Relaxed structures from a DFT study of one CO molecule in hydrogenated amorphous silicon carbonitride (SiCN:H) with 39% H (modelled as Si36N22C28H54)

They can include metastable forms, forms that only their symmetry keeps from distorting, and reference structures, such as a clean host or a free molecule. Many lattices were held, and may come from another functional. Learned potentials proposed many of the starting structures, and made any amorphous part.

A cell of the film with one added CO (29 C, 54 H, 22 N, 1 O and 36 Si atoms), relaxed in r2SCAN+rVV10:
142
Lattice="11.5693 0.2679 -0.4327 0.2692 11.4984 0.0281 -0.4302 0.0328 11.6362" pbc="T T T"
C 7.865 11.104 0.099
Si 8.808 1.02 0.298
H 8.262 3.434 0.265
C 5.366 6.923 0.324
N 4.951 3.017 0.378
H 0.39 3.491 0.551
H 0.466 5.393 0.568
H 11.405 8.492 0.706
H 3.551 9.772 0.691
C 0.176 2.447 0.763
Si 3.404 3.707 0.933
C 8.006 2.63 0.974
H 11.01 2.739 1.133
Si 3.662 6.818 1.067
H 6.122 6.838 1.111
C 0.721 8.872 1.113
H 4.774 10.849 1.065
C 5.042 0.284 1.225
Si 1.756 1.538 1.176
Si 0.34 10.701 1.181
C 10.16 0.325 1.539
Si 6.265 3.111 1.543
C 8.972 7.184 1.754
Si 6.97 11.054 1.801
N 1.776 11.448 1.83
H 10.702 1.218 1.878
H 8.573 2.882 1.889
H 6.419 4.544 1.921
C 3.352 5.224 1.952
C 2.894 2.433 2.259
H 4.055 8.942 2.295
H 11.575 6.875 2.373
H 4.27 5.074 2.548
C 3.458 8.041 2.482
Si 4.302 1.273 2.592
O 8.611 6.72 2.727
Si 1.645 8.459 2.695
N 6.269 9.803 2.838
N 7.779 0.39 2.95
N 5.71 2.239 2.963
H 6.867 9.023 3.117
Si 9.674 11.287 3.212
H 9.622 9.798 3.281
Si 2.109 5.489 3.421
C 0.903 6.9 3.36
Si 2.106 11.34 3.51
H 5.62 6.761 3.654
N 1.448 9.784 3.809
Si 2.075 2.664 3.897
N 1.129 4.116 3.898
C 3.909 11.594 3.926
Si 6.863 1.452 3.984
Si 4.288 7.327 4.03
N 1.028 1.269 4.126
H 7.321 3.63 4.248
Si 5.331 10.388 4.235
H 0.599 7.025 4.409
N 7.715 2.776 4.644
N 3.327 5.921 4.642
H 10.755 5.724 4.673
H 1.167 9.498 4.734
N 10.529 11.73 4.78
Si 11.364 1.586 4.889
N 10.488 3.089 4.903
H 5.437 4.416 4.968
C 5.901 0.389 5.155
Si -0.03 4.219 5.235
H 9.533 8.643 5.244
C 4.738 8.807 5.162
C 3.216 2.778 5.432
Si 4.152 1.07 5.457
Si 4.053 4.538 5.494
H 8.565 5.594 5.53
Si 8.946 3.137 5.78
H 3.86 9.103 5.757
H 5.504 8.467 5.877
H 8.335 9.765 5.91
H 6.502 0.228 6.058
C 9.326 9.324 6.076
H 1.524 10.142 6.223
Si 10.65 10.633 6.22
H 0.789 8.519 6.309
C 8.652 4.884 6.36
N 0.926 4.21 6.681
N 0.727 1.446 6.79
H 1.479 5.058 6.818
C 0.786 9.524 6.756
N 3.805 0.291 6.946
Si 1.895 2.778 6.866
H 7.71 4.912 6.923
H 9.45 5.237 7.025
H 9.283 8.726 6.993
H 4.503 10.864 7.006
N 8.518 2.101 7.165
N 4.059 4.943 7.173
H 7.554 2.438 7.305
H 4.17 5.916 7.439
C 10.624 11.504 7.909
H 5.488 2.901 7.961
H 7.18 11.004 7.953
Si 0.324 0.841 8.345
H 2.88 8.647 8.303
Si 8.802 0.928 8.411
Si 4.31 3.729 8.378
Si 1.661 9.507 8.404
Si 3.288 0.782 8.496
C 2.806 2.617 8.478
H 0.742 6.094 8.712
N 7.747 11.337 8.729
H 11.263 5.013 8.754
C 2.045 11.267 8.889
H 10.854 6.688 9.211
H 9.267 8.621 9.175
H 5.569 1.116 9.32
Si 10.9 10.356 9.434
N 0.179 2.17 9.522
C 0.104 5.707 9.512
H 4.644 4.397 9.651
N 0.613 8.889 9.673
C 4.662 0.705 9.77
H 6.65 9.283 9.854
Si 1.776 2.697 10.048
C 9.399 9.369 9.973
H 5.16 11.145 9.996
H 8.509 2.664 10.076
Si 7.769 10.237 10.111
C 8.988 1.677 10.168
Si 10.789 1.837 10.435
H 3.572 9.463 10.638
Si 1.901 11.268 10.719
H 9.654 8.803 10.874
N 1.994 4.076 11.112
Si 1.044 5.535 11.098
C 0.038 11.293 11.084
H 6.339 0.19 11.232
H 5.099 6.147 11.238
Si 1.361 8.523 11.234
C 2.304 1.381 11.253
C 2.751 9.73 11.313
Si 4.141 1.399 11.431
N 1.998 6.934 11.44
H 5.09 7.911 11.447

A cell of the film with one added CO (29 C, 54 H, 22 N, 1 O and 36 Si atoms), relaxed in r2SCAN+rVV10:
142
Lattice="11.5693 0.2679 -0.4327 0.2692 11.4984 0.0281 -0.4302 0.0328 11.6362" pbc="T T T"
C 7.866 11.094 0.097
Si 8.812 1.007 0.3
H 8.268 3.417 0.267
C 5.36 6.905 0.299
N 4.956 3.013 0.379
H 0.391 3.486 0.56
H 0.496 5.384 0.626
H 11.411 8.484 0.707
H 3.558 9.763 0.687
C 0.179 2.441 0.768
Si 3.408 3.702 0.935
C 8.01 2.616 0.978
H 11.014 2.728 1.139
Si 3.665 6.813 1.062
H 6.14 6.832 1.065
C 0.726 8.865 1.112
H 4.775 10.846 1.064
C 5.045 0.28 1.225
Si 1.761 1.533 1.178
Si 0.345 10.695 1.181
C 10.164 0.314 1.54
Si 6.271 3.104 1.544
Si 6.971 11.045 1.799
N 1.78 11.443 1.832
H 10.704 1.21 1.877
H 8.578 2.868 1.893
H 6.429 4.536 1.921
C 3.355 5.22 1.95
C 2.899 2.428 2.26
H 4.059 8.936 2.293
H 11.557 6.883 2.415
H 4.274 5.074 2.546
C 3.462 8.035 2.479
Si 4.306 1.267 2.594
Si 1.649 8.453 2.695
N 6.268 9.796 2.835
N 7.782 0.379 2.949
N 5.715 2.232 2.965
H 6.861 9.008 3.101
Si 9.678 11.278 3.214
H 9.63 9.79 3.288
Si 2.111 5.484 3.419
C 0.907 6.899 3.371
Si 2.11 11.335 3.511
H 5.626 6.756 3.651
N 1.455 9.779 3.808
Si 2.081 2.66 3.898
N 1.134 4.111 3.898
C 3.913 11.588 3.928
Si 6.868 1.439 3.983
Si 4.292 7.32 4.028
N 1.032 1.264 4.128
Si 5.335 10.38 4.234
H 7.311 3.61 4.267
H 0.638 7.032 4.429
N 7.724 2.758 4.645
N 3.333 5.914 4.64
H 10.761 5.723 4.672
H 1.179 9.49 4.734
N 10.529 11.731 4.783
Si 11.368 1.585 4.891
N 10.494 3.09 4.906
H 5.443 4.409 4.965
C 5.905 0.378 5.155
Si -0.023 4.218 5.235
H 9.541 8.642 5.247
C 4.74 8.8 5.161
C 3.222 2.774 5.434
Si 4.158 1.064 5.458
Si 4.06 4.532 5.492
H 8.561 5.588 5.479
Si 8.952 3.136 5.779
H 3.862 9.095 5.754
H 5.505 8.461 5.877
H 8.341 9.755 5.926
H 6.509 0.22 6.056
C 9.335 9.319 6.082
H 1.528 10.147 6.222
Si 10.654 10.632 6.221
C 8.635 4.893 6.323
H 0.795 8.522 6.306
N 0.934 4.213 6.682
N 0.73 1.449 6.792
H 1.497 5.059 6.802
C 0.792 9.527 6.754
N 3.812 0.289 6.949
Si 1.901 2.778 6.868
H 7.678 4.923 6.859
H 9.414 5.265 7
H 9.303 8.718 6.998
H 4.512 10.863 7.012
N 8.545 2.144 7.2
N 4.071 4.941 7.171
H 7.622 2.553 7.407
H 4.157 5.918 7.433
C 10.627 11.506 7.907
H 5.501 2.92 8.008
H 7.165 11.03 7.955
Si 0.327 0.842 8.346
H 2.886 8.649 8.302
Si 8.809 0.932 8.414
Si 4.308 3.739 8.392
Si 1.665 9.507 8.403
Si 3.292 0.782 8.497
C 2.809 2.618 8.481
H 0.65 5.976 8.72
N 7.751 11.341 8.724
H 11.117 5.002 8.897
C 2.048 11.267 8.889
H 9.269 8.627 9.167
H 5.573 1.116 9.322
H 10.843 6.727 9.276
Si 10.904 10.357 9.432
N 0.182 2.168 9.526
C 0.035 5.684 9.576
H 4.603 4.429 9.662
C 7.639 5.221 9.745
N 0.616 8.887 9.669
C 4.666 0.703 9.771
H 6.653 9.283 9.84
O 7.923 6.294 9.988
C 9.401 9.373 9.966
H 5.163 11.142 9.996
H 8.504 2.648 10.083
Si 1.778 2.694 10.051
Si 7.77 10.237 10.103
C 8.993 1.666 10.175
Si 10.793 1.832 10.439
H 3.575 9.458 10.633
Si 1.906 11.265 10.719
H 9.657 8.801 10.864
N 1.994 4.071 11.117
Si 1.037 5.526 11.125
C 0.045 11.288 11.085
H 5.067 6.113 11.226
Si 1.364 8.518 11.23
C 2.308 1.377 11.255
C 2.755 9.724 11.31
H 6.61 11.682 11.261
Si 4.145 1.396 11.432
N 1.998 6.928 11.436
H 5.075 7.879 11.394

A cell of the film with one added CO (29 C, 54 H, 22 N, 1 O and 36 Si atoms), relaxed in r2SCAN+rVV10:
142
Lattice="11.5693 0.2679 -0.4327 0.2692 11.4984 0.0281 -0.4302 0.0328 11.6362" pbc="T T T"
C 9.15 5.894 -0.031
C 7.863 11.098 0.102
H 8.244 3.415 0.248
Si 8.806 1.014 0.3
C 5.371 6.933 0.33
N 4.951 3.02 0.383
H 0.389 3.494 0.553
H 0.517 5.391 0.642
H 11.409 8.489 0.715
H 3.552 9.774 0.694
C 0.172 2.451 0.766
Si 3.406 3.709 0.938
O 9.157 6.515 0.922
C 8 2.622 0.972
H 11.007 2.744 1.136
Si 3.667 6.823 1.07
H 6.132 6.873 1.115
C 0.723 8.871 1.116
H 4.773 10.853 1.068
C 5.042 0.288 1.229
Si 1.755 1.542 1.18
Si 0.341 10.702 1.184
C 10.159 0.323 1.542
Si 6.266 3.111 1.546
Si 6.968 11.055 1.805
N 1.775 11.452 1.833
H 10.7 1.219 1.878
H 8.577 2.889 1.877
H 6.429 4.544 1.921
C 3.352 5.228 1.955
C 2.893 2.437 2.263
H 4.053 8.946 2.301
H 11.548 6.895 2.423
C 3.457 8.044 2.487
Si 4.301 1.276 2.597
H 4.269 5.079 2.553
Si 1.644 8.461 2.701
N 6.266 9.806 2.842
N 7.778 0.392 2.953
N 5.708 2.242 2.968
H 6.859 9.018 3.108
Si 9.674 11.287 3.217
H 9.621 9.799 3.287
Si 2.105 5.494 3.422
C 0.9 6.908 3.376
Si 2.105 11.344 3.513
H 5.62 6.765 3.661
N 1.447 9.789 3.811
C 3.639 0.099 3.902
Si 2.074 2.668 3.901
N 1.127 4.12 3.902
Si 6.863 1.453 3.987
Si 4.286 7.33 4.036
N 1.027 1.273 4.13
Si 5.33 10.39 4.239
H 7.308 3.629 4.264
H 0.634 7.04 4.434
N 7.715 2.776 4.648
N 3.326 5.923 4.644
H 10.752 5.728 4.677
H 1.155 9.506 4.734
N 10.529 11.733 4.784
Si 11.363 1.59 4.894
N 10.487 3.093 4.909
H 5.436 4.42 4.972
C 5.9 0.39 5.158
Si -0.032 4.223 5.24
C 4.734 8.81 5.167
H 9.539 8.643 5.253
C 3.215 2.782 5.436
Si 4.151 1.073 5.461
Si 4.052 4.542 5.497
H 8.556 5.596 5.534
Si 8.945 3.139 5.785
H 3.855 9.107 5.759
H 5.499 8.472 5.884
H 8.339 9.764 5.916
H 6.502 0.23 6.06
C 9.33 9.325 6.083
H 1.527 10.147 6.224
Si 10.652 10.636 6.223
H 0.792 8.524 6.31
C 8.648 4.886 6.364
N 0.927 4.218 6.687
N 0.727 1.452 6.794
H 1.486 5.065 6.813
C 0.79 9.529 6.758
Si 1.894 2.784 6.87
H 7.708 4.913 6.93
N 3.805 0.295 6.95
H 9.446 5.242 7.025
H 9.289 8.73 7.002
H 4.501 10.867 7.01
N 8.519 2.106 7.172
N 4.057 4.947 7.176
H 7.559 2.45 7.319
H 4.17 5.921 7.441
C 10.625 11.507 7.912
H 5.489 2.909 7.97
H 7.176 11.006 7.956
Si 0.324 0.845 8.349
H 2.884 8.653 8.305
Si 8.802 0.929 8.414
Si 4.309 3.736 8.384
Si 1.664 9.511 8.406
Si 3.288 0.787 8.499
C 2.806 2.622 8.483
H 0.635 6.019 8.737
N 7.749 11.333 8.73
H 11.137 5.001 8.895
C 2.045 11.271 8.893
H 9.277 8.61 9.195
H 5.57 1.12 9.324
H 10.815 6.707 9.303
Si 10.903 10.36 9.435
N 0.179 2.172 9.527
C 0.031 5.691 9.589
H 4.639 4.407 9.656
N 0.615 8.89 9.673
C 4.663 0.709 9.774
H 6.655 9.277 9.853
C 9.402 9.372 9.98
H 5.159 11.148 10
Si 1.775 2.7 10.052
H 8.51 2.664 10.081
Si 7.769 10.235 10.113
C 8.987 1.675 10.172
Si 10.787 1.838 10.438
H 3.573 9.468 10.64
Si 1.902 11.272 10.723
H 9.669 8.826 10.89
N 1.996 4.077 11.117
Si 1.044 5.534 11.13
C 0.039 11.294 11.087
Si 1.364 8.524 11.235
C 2.304 1.384 11.257
H 5.112 6.149 11.255
C 2.751 9.733 11.316
H 6.606 11.682 11.263
Si 4.141 1.403 11.435
N 2.005 6.936 11.439
H 5.08 7.914 11.436

A cell of the film with one added CO (29 C, 54 H, 22 N, 1 O and 36 Si atoms), relaxed in r2SCAN+rVV10:
142
Lattice="11.5693 0.2679 -0.4327 0.2692 11.4984 0.0281 -0.4302 0.0328 11.6362" pbc="T T T"
C 7.858 11.114 0.086
Si 8.802 1.03 0.289
H 8.263 3.443 0.264
C 5.349 6.916 0.289
N 4.946 3.027 0.366
H 0.38 3.5 0.545
H 0.487 5.396 0.612
H 11.4 8.499 0.698
H 3.545 9.777 0.676
C 0.169 2.455 0.755
Si 3.399 3.716 0.922
C 8.002 2.636 0.967
H 11.003 2.745 1.124
Si 3.654 6.827 1.052
H 6.128 6.844 1.055
C 0.714 8.88 1.101
H 4.766 10.859 1.052
C 5.035 0.293 1.213
Si 1.75 1.547 1.166
Si 0.334 10.71 1.17
C 10.154 0.333 1.529
Si 6.262 3.119 1.531
Si 6.962 11.061 1.787
N 1.77 11.457 1.819
H 10.696 1.226 1.867
H 8.564 2.881 1.887
H 6.414 4.551 1.911
C 3.344 5.234 1.939
C 2.889 2.442 2.248
H 4.048 8.951 2.282
H 11.547 6.896 2.404
H 4.263 5.087 2.534
C 3.452 8.049 2.468
Si 4.296 1.281 2.581
Si 1.638 8.467 2.684
N 6.259 9.81 2.822
N 7.772 0.392 2.938
N 5.704 2.246 2.951
H 6.853 9.024 3.09
Si 9.669 11.293 3.201
H 9.622 9.805 3.272
Si 2.102 5.498 3.408
C 0.897 6.913 3.36
Si 2.1 11.349 3.498
H 5.615 6.77 3.638
N 1.444 9.793 3.797
C 3.634 0.103 3.887
Si 2.071 2.673 3.886
N 1.125 4.125 3.888
Si 6.858 1.454 3.97
Si 4.282 7.334 4.017
N 1.023 1.278 4.116
H 7.305 3.627 4.244
Si 5.325 10.394 4.221
H 0.628 7.046 4.418
N 7.713 2.774 4.628
N 3.324 5.927 4.628
H 10.754 5.737 4.663
H 1.159 9.507 4.721
N 10.521 11.743 4.77
Si 11.359 1.597 4.879
N 10.485 3.102 4.894
H 5.434 4.423 4.952
C 5.895 0.393 5.142
C 4.731 8.814 5.149
Si -0.032 4.231 5.226
H 9.527 8.656 5.239
Si 4.147 1.077 5.446
C 3.212 2.787 5.422
Si 4.051 4.545 5.48
H 8.568 5.602 5.471
H 3.853 9.109 5.742
Si 8.942 3.148 5.763
H 5.496 8.475 5.865
H 8.326 9.778 5.9
H 6.498 0.232 6.043
C 9.317 9.338 6.069
H 1.514 10.155 6.21
Si 10.641 10.647 6.21
C 8.626 4.901 6.312
H 0.778 8.533 6.297
N 0.926 4.225 6.673
C 0.777 9.538 6.744
N 0.722 1.46 6.78
H 7.661 4.932 6.83
H 1.487 5.071 6.796
N 3.802 0.301 6.937
Si 1.891 2.79 6.856
H 9.395 5.267 7.003
H 9.272 8.742 6.987
H 4.502 10.875 6.999
N 8.52 2.135 7.166
N 4.062 4.952 7.16
H 7.561 2.483 7.315
H 4.185 5.926 7.42
H 7.175 11.024 7.938
C 10.616 11.52 7.897
H 5.496 2.926 7.991
Si 0.317 0.854 8.334
H 2.872 8.659 8.29
Si 8.797 0.949 8.402
Si 4.302 3.748 8.377
Si 1.653 9.518 8.392
Si 3.282 0.792 8.485
C 2.802 2.629 8.469
H 0.641 6.017 8.711
N 7.741 11.356 8.714
H 11.126 5.015 8.867
C 2.037 11.278 8.877
O 7.214 6.364 9.169
H 9.255 8.637 9.154
H 5.563 1.122 9.31
H 10.824 6.729 9.269
Si 10.892 10.369 9.421
N 0.173 2.181 9.513
H 4.612 4.433 9.647
C 0.029 5.7 9.56
N 0.603 8.899 9.658
C 4.655 0.713 9.76
H 6.638 9.305 9.836
C 7.659 5.584 9.864
Si 1.769 2.707 10.038
C 9.387 9.382 9.955
H 5.15 11.152 9.988
H 8.508 2.68 10.075
Si 7.759 10.254 10.095
C 8.981 1.69 10.161
Si 10.782 1.848 10.426
H 3.563 9.472 10.622
Si 1.894 11.278 10.707
H 9.648 8.813 10.854
N 1.986 4.085 11.103
Si 1.028 5.539 11.111
C 0.032 11.302 11.073
H 6.333 0.201 11.222
C 2.298 1.39 11.242
H 5.05 6.119 11.22
Si 1.352 8.531 11.219
C 2.743 9.738 11.299
Si 4.134 1.409 11.42
N 1.988 6.942 11.425
H 5.065 7.886 11.378

A cell of the film with one added CO (29 C, 54 H, 22 N, 1 O and 36 Si atoms), relaxed in r2SCAN+rVV10:
142
Lattice="11.5693 0.2679 -0.4327 0.2692 11.4984 0.0281 -0.4302 0.0328 11.6362" pbc="T T T"
C 7.863 11.117 0.045
Si 8.806 1.034 0.244
H 8.26 3.448 0.21
C 5.35 6.917 0.248
N 4.948 3.031 0.324
H 0.385 3.504 0.499
H 0.476 5.4 0.542
H 3.55 9.782 0.636
C 0.173 2.459 0.71
H 11.404 8.503 0.656
C 8.003 2.643 0.918
Si 3.401 3.72 0.88
Si 3.656 6.83 1.014
H 6.134 6.879 1.012
H 4.771 10.863 1.01
Si 1.754 1.551 1.123
H 11.007 2.751 1.08
C 0.718 8.885 1.061
Si 0.338 10.715 1.128
C 5.04 0.298 1.171
C 10.157 0.338 1.485
Si 6.263 3.125 1.488
Si 6.967 11.067 1.746
H 10.7 1.232 1.824
H 8.57 2.895 1.834
N 1.774 11.462 1.777
H 6.417 4.557 1.866
C 3.346 5.237 1.899
C 2.892 2.447 2.206
H 4.051 8.955 2.242
H 11.551 6.9 2.36
C 3.455 8.053 2.429
Si 4.3 1.286 2.539
H 4.265 5.088 2.495
Si 1.642 8.471 2.644
N 6.265 9.816 2.782
N 7.777 0.402 2.895
N 5.707 2.252 2.909
H 6.859 9.029 3.049
H 9.621 9.81 3.227
Si 9.673 11.299 3.159
C 0.899 6.917 3.318
Si 2.104 5.502 3.368
Si 2.105 11.353 3.456
H 5.619 6.774 3.599
C 3.639 0.108 3.845
Si 2.074 2.678 3.844
N 1.127 4.129 3.848
N 1.448 9.798 3.756
Si 6.861 1.462 3.928
Si 4.286 7.338 3.978
N 1.027 1.282 4.074
H 7.306 3.639 4.206
Si 5.33 10.399 4.18
H 0.627 7.049 4.375
N 7.714 2.785 4.587
H 10.755 5.738 4.625
N 3.327 5.932 4.588
H 1.166 9.513 4.681
N 10.527 11.744 4.727
Si 11.363 1.599 4.837
N 10.488 3.102 4.853
H 5.436 4.43 4.911
C 5.899 0.4 5.1
C 4.736 8.819 5.108
Si -0.03 4.232 5.186
H 9.531 8.661 5.19
Si 4.151 1.081 5.404
C 3.215 2.791 5.38
Si 4.053 4.55 5.441
H 8.585 5.611 5.473
Si 8.945 3.147 5.723
H 3.857 9.115 5.7
H 5.499 8.479 5.827
H 8.333 9.776 5.867
H 6.503 0.239 6.001
C 9.326 9.337 6.026
H 1.522 10.159 6.171
Si 10.648 10.647 6.167
C 8.636 4.893 6.299
H 0.788 8.536 6.253
N 0.928 4.225 6.632
N 0.727 1.46 6.737
C 0.785 9.54 6.702
Si 1.895 2.791 6.814
H 7.667 4.914 6.812
H 1.483 5.072 6.766
N 3.804 0.303 6.893
H 9.29 8.735 6.941
H 9.401 5.239 7.004
H 4.498 10.874 6.952
N 8.515 2.114 7.109
N 4.067 4.952 7.121
H 7.544 2.437 7.237
H 4.266 5.914 7.381
H 5.499 2.912 7.936
H 7.177 11.019 7.899
C 10.622 11.519 7.855
Si 0.323 0.855 8.292
Si 4.311 3.74 8.329
H 2.878 8.661 8.251
Si 3.287 0.793 8.443
Si 8.8 0.943 8.357
C 2.807 2.63 8.425
Si 1.659 9.519 8.351
H 0.688 6.077 8.667
N 7.746 11.35 8.674
H 11.202 5.019 8.756
C 2.043 11.28 8.836
C 7.028 6.37 9.121
H 9.266 8.641 9.11
H 10.828 6.707 9.199
H 5.568 1.122 9.268
Si 10.898 10.371 9.38
N 0.178 2.184 9.469
C 0.065 5.712 9.489
H 4.634 4.417 9.602
N 0.61 8.902 9.619
C 4.66 0.715 9.718
O 7.789 5.944 9.85
H 6.648 9.297 9.802
C 9.395 9.382 9.915
H 5.153 11.154 9.948
Si 1.774 2.71 9.995
H 8.509 2.68 10.023
C 8.986 1.692 10.114
Si 7.767 10.253 10.056
Si 10.787 1.851 10.382
H 3.567 9.475 10.582
Si 1.899 11.281 10.666
H 9.657 8.808 10.809
C 0.036 11.306 11.031
N 1.991 4.089 11.059
Si 1.035 5.545 11.057
H 6.337 0.201 11.178
C 2.302 1.394 11.2
H 5.06 6.1 11.206
Si 1.357 8.535 11.18
H 5.051 7.872 11.307
C 2.747 9.742 11.259
Si 4.138 1.413 11.378
N 1.991 6.945 11.387

A cell of the film with one added CO (29 C, 54 H, 22 N, 1 O and 36 Si atoms), relaxed in r2SCAN+rVV10:
142
Lattice="11.5693 0.2679 -0.4327 0.2692 11.4984 0.0281 -0.4302 0.0328 11.6362" pbc="T T T"
Si 4.549 1.375 -0.159
H 5.483 7.88 -0.164
C 7.843 11.108 0.143
Si 8.785 1.026 0.343
H 8.238 3.44 0.309
N 4.928 3.025 0.424
C 5.344 6.933 0.367
H 0.368 3.499 0.595
H 0.443 5.402 0.609
H 3.53 9.78 0.737
C 0.153 2.455 0.809
H 11.386 8.497 0.753
C 7.981 2.635 1.018
Si 3.382 3.714 0.978
Si 3.642 6.825 1.112
H 4.754 10.857 1.109
Si 1.733 1.546 1.222
H 10.987 2.75 1.178
H 6.106 6.872 1.15
C 0.7 8.879 1.159
Si 0.318 10.709 1.226
C 5.021 0.292 1.27
C 10.138 0.332 1.584
Si 6.244 3.116 1.588
Si 6.948 11.059 1.846
H 10.679 1.228 1.921
H 8.551 2.891 1.93
N 1.754 11.456 1.876
H 6.393 4.55 1.967
C 3.329 5.231 1.997
C 2.872 2.44 2.304
H 4.032 8.949 2.342
C 8.895 5.994 2.447
H 11.545 6.887 2.426
C 3.435 8.048 2.528
Si 4.279 1.279 2.638
H 4.246 5.08 2.594
Si 1.622 8.466 2.741
O 8.454 6.978 2.811
N 6.249 9.809 2.882
N 7.758 0.398 2.994
N 5.686 2.247 3.01
H 6.84 9.018 3.142
H 9.603 9.805 3.325
Si 9.653 11.292 3.257
C 0.878 6.908 3.406
Si 2.084 5.496 3.464
Si 2.085 11.346 3.555
H 5.594 6.763 3.699
C 3.619 0.1 3.943
Si 2.053 2.671 3.942
N 1.106 4.122 3.943
N 1.426 9.791 3.854
Si 6.842 1.457 4.027
Si 4.264 7.332 4.076
N 1.006 1.275 4.172
H 7.254 3.635 4.336
Si 5.312 10.392 4.278
H 0.583 7.035 4.457
N 7.689 2.783 4.69
H 10.736 5.732 4.727
N 3.303 5.927 4.687
H 1.139 9.507 4.778
N 10.507 11.737 4.825
Si 11.342 1.592 4.934
N 10.465 3.095 4.948
H 5.413 4.427 5.013
C 5.88 0.393 5.199
C 4.716 8.812 5.207
Si -0.052 4.223 5.28
H 9.512 8.656 5.279
Si 4.131 1.075 5.502
C 3.195 2.784 5.477
Si 4.029 4.545 5.539
H 8.538 5.608 5.585
Si 8.924 3.143 5.823
H 3.84 9.108 5.803
H 5.484 8.472 5.921
H 8.316 9.764 5.967
H 6.483 0.233 6.1
C 9.31 9.327 6.12
H 1.506 10.146 6.267
Si 10.63 10.639 6.264
C 8.633 4.891 6.408
H 0.768 8.525 6.356
N 0.905 4.215 6.726
N 0.705 1.453 6.835
C 0.767 9.531 6.801
Si 1.874 2.784 6.911
H 1.455 5.065 6.864
N 3.784 0.298 6.992
H 7.698 4.919 6.982
H 9.279 8.72 7.032
H 9.439 5.238 7.065
H 4.483 10.871 7.052
N 8.501 2.113 7.213
N 4.037 4.95 7.218
H 7.538 2.452 7.356
H 4.147 5.924 7.483
H 5.467 2.91 8.008
H 7.158 11.013 7.997
C 10.603 11.511 7.953
H 2.859 8.654 8.349
Si 0.302 0.848 8.39
Si 4.288 3.737 8.424
Si 1.64 9.514 8.45
Si 3.267 0.789 8.541
Si 8.782 0.935 8.456
C 2.785 2.625 8.524
H 11.251 5.021 8.79
H 0.73 6.105 8.757
N 7.726 11.344 8.772
C 2.023 11.274 8.934
H 10.837 6.695 9.249
H 9.247 8.627 9.22
H 5.548 1.124 9.366
Si 10.879 10.364 9.479
N 0.157 2.177 9.567
C 0.089 5.714 9.553
H 4.621 4.407 9.696
N 0.592 8.896 9.718
C 4.641 0.713 9.816
H 6.63 9.289 9.896
C 9.377 9.376 10.016
H 5.138 11.152 10.042
Si 1.754 2.704 10.094
H 8.487 2.67 10.122
C 8.966 1.683 10.214
Si 7.747 10.245 10.154
Si 10.767 1.844 10.481
H 3.55 9.472 10.684
Si 1.88 11.276 10.765
H 9.638 8.812 10.918
Si 1.023 5.542 11.141
C 0.017 11.3 11.129
N 1.973 4.083 11.156
H 6.316 0.192 11.278
C 2.282 1.388 11.299
H 5.081 6.147 11.293
Si 1.341 8.53 11.279
C 2.729 9.738 11.359
N 1.978 6.941 11.485
